Relaxed point defects in Cu2BeSiTe4 (I-4)

Each is one defect in a periodic cell, named by the atoms that it adds and removes. Nearby atoms may have rearranged, and its site needn't be the most stable one. Unless it was free, the lattice is the bulk crystal's, which may come from another functional.

Be in place of one Si atom (Be7Cu12Si5Te24, charge -1, atomic moments summing to 0.8 μB), relaxed in r2SCAN:
48
Lattice="2.9463 -8.8388 -5.7699 2.9463 8.8388 -5.7699 8.8388 -2.9463 5.7699" pbc="T T T"
Cu 5.89 -0.02 -11.521
Cu 5.952 -2.933 -8.632
Be 8.803 -0.063 -8.611
Cu 5.847 2.916 -8.634
Te 4.397 -4.467 -7.27
Te 7.349 -1.358 -7.21
Te 4.437 1.356 -7.211
Si 5.896 -5.915 -5.774
Cu 2.975 -2.931 -5.755
Cu 8.809 -2.922 -5.794
Si 11.775 0.007 -5.76
Cu 2.97 2.919 -5.803
Si 5.893 5.876 -5.765
Be 5.89 -0.01 -5.739
Cu 8.809 2.907 -5.74
Te 4.464 -7.406 -4.263
Te 7.299 -4.371 -4.285
Te 4.53 -1.477 -4.342
Te 10.343 -1.505 -4.286
Te 7.253 1.459 -4.332
Te 4.476 4.359 -4.281
Te 13.212 -4.387 -4.243
Cu 8.83 -5.879 -2.894
Be 5.818 -2.926 -2.904
Cu 2.968 -0.046 -2.926
Cu 8.821 0.033 -2.912
Be 5.95 2.907 -2.911
Be 11.788 2.939 -2.874
Cu 8.837 5.888 -2.887
Be 11.809 -2.885 -2.834
Te 10.35 -10.267 -1.485
Te 7.324 -7.415 -1.503
Te 4.448 -4.391 -1.49
Te 10.35 -4.364 -1.498
Te 1.443 -1.521 -1.489
Te 7.329 -1.527 -1.516
Te 4.456 1.511 -1.521
Te 10.347 1.519 -1.492
Te 7.321 4.376 -1.487
Si 8.831 -2.949 -0.001
Cu 5.902 -0.001 -0.01
Si 8.847 2.961 0.002
Te 10.274 -7.321 1.483
Te 7.408 -4.468 1.488
Te 4.375 -1.432 1.484
Te 10.272 -1.441 1.488
Te 7.42 1.442 1.491
Be 8.848 -0.005 2.895

Si in place of one Te atom (Be6Cu12Si7Te23, charge -2), relaxed in r2SCAN:
48
Lattice="2.9463 -8.8388 -5.7699 2.9463 8.8388 -5.7699 8.8388 -2.9463 5.7699" pbc="T T T"
Cu 5.879 -2.957 -8.631
Te 7.42 -1.407 -7.288
Te 4.407 1.444 -7.294
Te 4.402 -4.507 -7.217
Cu 2.948 -2.966 -5.763
Cu 8.829 -2.943 -5.774
Si 5.892 -0.012 -5.804
Cu 2.963 2.938 -5.77
Cu 3.105 -8.665 -5.608
Si 5.709 -6.085 -5.578
Te 7.291 -4.402 -4.331
Te 13.25 -4.358 -4.303
Te 4.476 -1.51 -4.281
Te 10.37 -1.501 -4.291
Te 7.306 1.514 -4.292
Te 4.482 4.404 -4.284
Si 4.472 -7.438 -4.207
Cu 3.067 -6.021 -3.101
Be 5.795 -8.744 -3.026
Cu 8.816 -5.874 -2.9
Be 5.902 -3.004 -2.913
Be 11.806 -2.944 -2.902
Cu 2.966 0.007 -2.876
Cu 8.835 0.004 -2.891
Be 5.872 2.932 -2.875
Te 4.412 -4.434 -1.569
Te 10.373 -10.26 -1.462
Te 7.284 -7.426 -1.547
Te 10.357 -4.368 -1.5
Te 1.424 -1.482 -1.46
Te 7.31 -1.534 -1.502
Te 10.345 1.536 -1.482
Te 4.438 1.557 -1.473
Te 7.34 4.372 -1.5
Si 8.833 -8.795 -0.031
Cu 5.891 -5.88 -0.027
Si 2.987 -2.933 -0.031
Si 8.843 -2.939 -0.018
Cu 5.878 0.01 -0.01
Si 8.834 2.958 0.027
Te 10.261 -7.328 1.523
Te 7.416 -4.447 1.48
Te 4.362 -1.417 1.507
Te 10.257 -1.436 1.498
Te 7.407 1.431 1.5
Be 8.855 -5.875 2.891
Cu 5.907 -2.918 2.881
Be 8.842 0.021 2.918

Si in place of one Te atom (Be6Cu12Si7Te23, charge -1, atomic moments summing to 0.6 μB), relaxed in r2SCAN:
48
Lattice="2.9463 -8.8388 -5.7699 2.9463 8.8388 -5.7699 8.8388 -2.9463 5.7699" pbc="T T T"
Cu 5.885 -2.932 -8.645
Te 7.424 -1.413 -7.269
Te 4.393 1.406 -7.279
Te 4.409 -4.49 -7.244
Cu 2.957 -2.963 -5.774
Cu 8.835 -2.956 -5.765
Si 5.897 -0.023 -5.781
Cu 2.964 2.942 -5.775
Cu 3.067 -8.611 -5.615
Si 5.755 -6.043 -5.632
Te 7.291 -4.407 -4.316
Te 13.235 -4.358 -4.309
Te 4.466 -1.514 -4.275
Te 10.361 -1.503 -4.284
Te 7.297 1.517 -4.281
Te 4.469 4.397 -4.278
Si 4.518 -7.455 -4.244
Cu 3.022 -6.081 -3.06
Be 5.803 -8.73 -2.942
Cu 8.826 -5.873 -2.901
Be 5.906 -2.988 -2.915
Be 11.787 -2.957 -2.904
Cu 2.953 0.003 -2.886
Cu 8.83 0.008 -2.892
Be 5.862 2.936 -2.866
Te 4.438 -4.435 -1.573
Te 10.355 -10.249 -1.494
Te 7.315 -7.414 -1.516
Te 10.358 -4.376 -1.498
Te 7.312 -1.53 -1.501
Te 4.431 1.535 -1.467
Te 10.353 1.531 -1.496
Te 7.333 4.38 -1.507
Te 1.425 -1.46 -1.435
Si 8.83 -8.818 -0.02
Cu 5.892 -5.88 -0.009
Si 2.957 -2.96 -0.028
Si 8.847 -2.939 -0.023
Cu 5.893 0.005 -0.003
Si 8.839 2.961 0.003
Te 10.28 -7.349 1.502
Te 7.425 -4.442 1.483
Te 4.339 -1.411 1.478
Te 10.262 -1.432 1.487
Te 7.42 1.446 1.492
Be 8.866 -5.87 2.906
Cu 5.888 -2.915 2.861
Be 8.849 0.026 2.902

Si in place of one Cu atom (Be6Cu11Si7Te24, charge +3), loosely relaxed in r2SCAN:
48
Lattice="2.9463 -8.8388 -5.7699 2.9463 8.8388 -5.7699 8.8388 -2.9463 5.7699" pbc="T T T"
Si 5.9 0.002 -11.514
Cu 5.923 -2.932 -8.656
Cu 5.86 2.964 -8.656
Be 8.842 -0.081 -8.596
Te 4.361 -4.442 -7.289
Te 4.396 1.434 -7.251
Te 7.388 -1.443 -7.213
Si 5.941 -5.838 -5.88
Cu 2.957 2.948 -5.777
Cu 8.833 2.938 -5.767
Cu 8.824 -2.988 -5.746
Si 5.877 0.003 -5.748
Si 11.704 0.013 -5.674
Si 5.944 5.849 -5.684
Te 4.479 -7.356 -4.26
Te 7.278 -4.411 -4.253
Te 13.196 -4.407 -4.256
Te 4.443 -1.515 -4.269
Te 7.319 1.511 -4.288
Te 4.454 4.375 -4.268
Te 10.314 -1.538 -4.247
Cu 8.837 -5.884 -2.893
Be 5.878 -2.924 -2.888
Cu 2.951 0.037 -2.9
Cu 8.814 0.004 -2.895
Be 5.901 2.934 -2.913
Be 11.706 2.936 -2.943
Cu 8.844 5.86 -2.878
Be 11.768 -2.879 -2.839
Te 10.338 -10.265 -1.499
Te 7.345 -7.424 -1.503
Te 4.447 -4.357 -1.5
Te 10.349 -4.375 -1.512
Te 1.462 -1.512 -1.51
Te 7.321 -1.514 -1.501
Te 4.484 1.508 -1.503
Te 10.367 1.492 -1.523
Te 7.308 4.366 -1.495
Si 8.817 2.888 -0.102
Cu 11.783 -5.873 -0.011
Si 8.842 -2.933 -0.035
Cu 5.924 0.002 0.011
Te 10.265 -7.31 1.481
Te 7.407 -4.437 1.455
Te 4.404 -1.416 1.519
Te 10.276 -1.438 1.462
Te 7.427 1.459 1.504
Be 8.913 0.012 2.818

Si in place of one Cu atom (Be6Cu11Si7Te24, charge +2, atomic moments summing to 0.6 μB), relaxed in r2SCAN:
48
Lattice="2.9463 -8.8388 -5.7699 2.9463 8.8388 -5.7699 8.8388 -2.9463 5.7699" pbc="T T T"
Cu 5.856 2.961 -8.66
Cu 5.937 -2.939 -8.642
Be 8.847 -0.058 -8.623
Te 4.373 -4.446 -7.28
Te 4.391 1.43 -7.253
Te 7.405 -1.426 -7.231
Si 5.926 -5.855 -5.846
Cu 8.835 -2.973 -5.756
Si 5.887 0.003 -5.756
Cu 2.951 2.932 -5.762
Si 11.688 0.063 -5.72
Cu 8.837 2.929 -5.745
Si 5.974 5.808 -5.723
Te 4.482 -7.362 -4.255
Te 7.296 -4.392 -4.27
Te 4.461 -1.51 -4.277
Te 10.326 -1.514 -4.266
Te 7.316 1.503 -4.271
Te 4.462 4.37 -4.271
Te 13.164 -4.426 -4.209
Cu 8.836 -5.876 -2.895
Be 5.887 -2.937 -2.887
Cu 2.961 0.034 -2.909
Cu 8.825 0.001 -2.882
Be 5.895 2.934 -2.901
Be 11.748 2.921 -2.919
Cu 8.842 5.875 -2.872
Be 11.751 -2.887 -2.842
Te 10.244 -10.139 -1.526
Te 7.302 -7.381 -1.514
Te 4.49 -4.41 -1.505
Te 10.337 -4.363 -1.496
Te 1.572 -1.624 -1.535
Te 7.321 -1.519 -1.493
Te 4.475 1.51 -1.497
Te 10.364 1.499 -1.5
Te 7.316 4.37 -1.498
Si 8.819 2.91 -0.068
Cu 11.788 -5.868 -0.013
Si 8.826 -2.94 -0.008
Cu 5.906 -0.009 0.008
Te 10.262 -7.31 1.469
Te 7.413 -4.45 1.496
Te 4.39 -1.439 1.503
Te 10.255 -1.437 1.489
Te 7.411 1.457 1.491
Be 8.877 0.038 2.832
Si 8.827 -2.966 5.711

Si in place of one Be atom (Be5Cu12Si7Te24, charge +2), relaxed in r2SCAN:
48
Lattice="2.9463 -8.8388 -5.7699 2.9463 8.8388 -5.7699 8.8388 -2.9463 5.7699" pbc="T T T"
Cu 5.877 -2.949 -8.615
Te 4.362 -4.476 -7.262
Te 7.413 -1.43 -7.269
Te 4.388 1.424 -7.302
Cu 2.943 -2.953 -5.762
Si 5.831 -0.052 -5.824
Cu 2.949 8.836 -5.767
Si 5.848 -5.842 -5.727
Cu 8.811 -2.929 -5.729
Te 7.387 1.462 -4.364
Te 4.455 -7.401 -4.276
Te 7.323 -4.386 -4.257
Te 13.223 -4.384 -4.271
Te 4.459 -1.518 -4.27
Te 10.361 -1.505 -4.277
Te 4.4 4.421 -4.341
Be 5.883 -8.824 -2.893
Cu 2.942 -5.874 -2.904
Cu 8.835 -5.89 -2.866
Be 11.768 -2.962 -2.888
Be 5.903 -2.939 -2.891
Cu 2.933 0.002 -2.917
Cu 8.849 -0.014 -2.869
Si 5.901 2.931 -2.884
Te 10.342 -10.273 -1.483
Te 7.319 -7.416 -1.495
Te 4.46 -4.367 -1.517
Te 10.353 -4.379 -1.488
Te 1.433 -1.512 -1.501
Te 7.332 -1.527 -1.492
Te 10.369 1.514 -1.502
Te 4.415 1.444 -1.413
Te 7.383 4.438 -1.418
Si 2.995 -2.906 -0.055
Si 8.834 -8.836 -0.007
Cu 5.919 -5.848 -0.03
Si 8.847 -2.953 -0.012
Cu 11.778 -0.056 -0.025
Cu 5.95 -0.024 0.041
Si 8.888 2.887 0.046
Te 10.254 -7.33 1.486
Te 7.419 -4.447 1.492
Te 4.364 -1.426 1.5
Te 10.248 -1.434 1.492
Te 7.412 1.444 1.525
Be 8.848 -5.889 2.861
Cu 5.905 -2.923 2.855
Be 8.826 -0.022 2.889

Be in place of one Cu atom (Be13Cu23Si12Te48, charge +1), relaxed in r2SCAN:
96
Lattice="-8.8388 -8.8388 -5.7699 8.8388 -8.8388 -5.7699 5.8925 -5.8925 11.5399" pbc="T T T"
Te 1.479 -16.196 -10.021
Be 0.002 -14.729 -8.658
Te 1.52 -19.114 -7.267
Te -1.462 -16.214 -7.297
Te -4.385 -13.204 -7.258
Te 1.462 -13.244 -7.293
Si 0.057 -17.67 -5.764
Cu -2.932 -14.729 -5.782
Cu 2.937 -14.733 -5.777
Si -5.898 -11.775 -5.762
Si -0.047 -11.785 -5.759
Si 5.892 -11.792 -5.776
Cu 8.821 -8.831 -5.761
Te 4.479 -19.188 -4.287
Te 1.439 -16.156 -4.258
Te -1.448 -13.292 -4.259
Te 4.462 -13.298 -4.291
Te 1.429 -10.298 -4.3
Te 7.316 -10.283 -4.28
Te -4.494 -10.248 -4.273
Te -1.42 -7.404 -4.287
Te 4.457 -7.406 -4.28
Cu 2.966 -17.683 -2.883
Be 0.001 -14.721 -2.87
Be 5.89 -14.737 -2.888
Cu -2.972 -11.765 -2.873
Cu 2.964 -11.78 -2.881
Cu 8.844 -11.795 -2.887
Be -5.903 -8.826 -2.853
Be 0 -8.849 -2.9
Be 5.898 -8.829 -2.915
Cu -2.934 -5.895 -2.886
Cu 2.942 -5.888 -2.881
Te 4.465 -22.063 -1.512
Te -1.427 -16.158 -1.493
Te 4.461 -16.16 -1.477
Te 1.447 -13.299 -1.49
Te 7.325 -13.308 -1.494
Te -1.433 -10.261 -1.496
Te 4.481 -10.243 -1.492
Te -4.454 -7.406 -1.493
Te 1.44 -7.427 -1.505
Te -1.429 -4.367 -1.494
Cu 0.009 -17.68 0
Cu 5.905 -17.683 0.008
Si -2.939 -14.733 0
Si 2.953 -14.725 0.007
Si 8.847 -14.726 -0.009
Cu -5.876 -11.793 -0.003
Cu 0.004 -11.786 -0.004
Cu 5.898 -11.785 0.004
Si -2.936 -8.835 -0.002
Si 2.952 -8.836 -0.002
Cu 0.011 -5.9 -0.01
Te 4.411 -19.156 1.521
Te 1.549 -16.261 1.493
Te 7.413 -16.228 1.491
Te -1.509 -13.231 1.488
Te 4.365 -13.212 1.501
Te 10.265 -13.217 1.486
Te 1.525 -10.348 1.484
Te 7.431 -10.324 1.472
Te -1.52 -7.325 1.486
Te 4.387 -7.331 1.477
Te 1.53 -4.463 1.487
Be 2.959 -17.679 2.918
Be 8.833 -17.684 2.852
Cu 0.015 -14.745 2.881
Cu 5.887 -14.719 2.894
Cu 11.777 -14.74 2.88
Be -2.938 -11.791 2.867
Be 2.936 -11.776 2.894
Be 8.855 -11.772 2.883
Cu 0.009 -8.834 2.875
Cu 5.904 -8.842 2.881
Be 2.958 -5.897 2.877
Te 10.258 -16.273 4.273
Te 4.371 -16.234 4.286
Te 1.483 -13.198 4.294
Te 7.407 -13.188 4.275
Te 4.387 -10.359 4.272
Te 10.303 -10.356 4.296
Te -1.52 -10.345 4.257
Te 1.518 -7.318 4.274
Te 4.385 -4.479 4.277
Cu 2.923 -14.716 5.778
Cu 8.834 -14.732 5.758
Si 5.895 -11.772 5.775
Si 11.793 -11.831 5.76
Si -0.009 -11.732 5.763
Cu 2.962 -8.84 5.762
Te 1.438 -10.27 7.26
Te 7.32 -10.264 7.266
Te 4.475 -7.402 7.26
Be 5.896 -8.827 8.661
Te 7.33 -7.399 10.06

Cu in place of one Be atom (Be11Cu25Si12Te48, charge -1), relaxed in r2SCAN:
96
Lattice="-8.8388 -8.8388 -5.7699 8.8388 -8.8388 -5.7699 5.8925 -5.8925 11.5399" pbc="T T T"
Te 1.51 -16.241 -10.045
Cu -0.01 -14.729 -8.644
Te 1.514 -19.135 -7.286
Te -4.396 -13.202 -7.285
Te 1.498 -13.205 -7.253
Si 0.045 -17.688 -5.769
Cu 2.966 -14.752 -5.793
Si -0.048 -11.784 -5.773
Si 5.879 -11.793 -5.764
Cu -2.95 -8.843 -5.773
Cu 2.93 -8.841 -5.752
Cu 8.833 -8.842 -5.768
Te 4.488 -19.213 -4.282
Te 1.473 -16.214 -4.322
Te -1.467 -13.265 -4.321
Te 4.457 -13.305 -4.28
Te -4.484 -10.273 -4.287
Te 1.407 -10.294 -4.279
Te 7.308 -10.284 -4.278
Te -1.42 -7.419 -4.284
Te 4.471 -7.411 -4.273
Cu 2.968 -17.7 -2.9
Cu 0.002 -14.739 -2.884
Be 5.878 -14.743 -2.883
Cu -2.951 -11.783 -2.894
Cu 2.957 -11.786 -2.877
Cu 8.841 -11.8 -2.9
Be -5.905 -8.851 -2.893
Be -0.002 -8.86 -2.885
Be 5.905 -8.832 -2.875
Cu -2.935 -5.903 -2.892
Cu 2.942 -5.902 -2.883
Te 4.447 -22.045 -1.485
Te 4.441 -16.146 -1.483
Te 1.47 -13.267 -1.452
Te 7.324 -13.314 -1.502
Te -1.434 -10.284 -1.491
Te 4.465 -10.253 -1.494
Te -4.444 -7.438 -1.516
Te 1.433 -7.431 -1.495
Te 7.34 -7.428 -1.481
Te -1.441 -4.377 -1.485
Cu 5.879 -17.669 0.004
Si 2.949 -14.681 0.007
Si 8.838 -14.726 0.002
Cu 0.006 -11.789 0.022
Cu 5.898 -11.787 -0.002
Si -2.941 -8.856 -0.007
Si 2.947 -8.844 0.01
Cu 0.004 -5.903 -0.003
Cu 5.876 -5.88 -0.024
Si 2.942 -2.951 -0.005
Te 4.361 -19.113 1.496
Te 1.529 -16.231 1.478
Te 7.419 -16.244 1.492
Te -1.532 -13.247 1.485
Te 4.393 -13.211 1.515
Te 10.253 -13.21 1.493
Te 1.518 -10.34 1.515
Te 7.415 -10.338 1.487
Te -1.531 -7.332 1.488
Te 4.378 -7.331 1.486
Te 1.53 -4.475 1.483
Be 2.936 -17.661 2.875
Be 8.826 -17.688 2.894
Cu -0.003 -14.741 2.884
Cu 5.91 -14.729 2.887
Cu 11.758 -14.717 2.904
Be -2.937 -11.81 2.88
Be 2.939 -11.796 2.891
Be 8.832 -11.768 2.885
Cu -0.02 -8.834 2.9
Cu 5.869 -8.843 2.904
Be 2.958 -5.898 2.886
Te 4.379 -16.233 4.249
Te 10.255 -16.256 4.29
Te 1.497 -13.218 4.28
Te 7.414 -13.204 4.282
Te -1.526 -10.37 4.286
Te 4.358 -10.376 4.286
Te 10.271 -10.349 4.279
Te 7.362 -7.363 4.324
Te 1.507 -7.312 4.279
Te 4.396 -4.491 4.281
Si -0.006 -11.791 5.774
Si 5.886 -11.79 5.767
Si 11.772 -11.777 5.773
Cu 2.934 -8.839 5.779
Cu 8.821 -8.849 5.794
Si 5.883 -5.949 5.78
Cu 2.963 -2.962 5.757
Te 1.416 -10.284 7.268
Te 7.298 -10.295 7.277
Te 4.43 -7.407 7.299
Be 5.875 -8.845 8.659
Te 7.318 -7.422 10.047
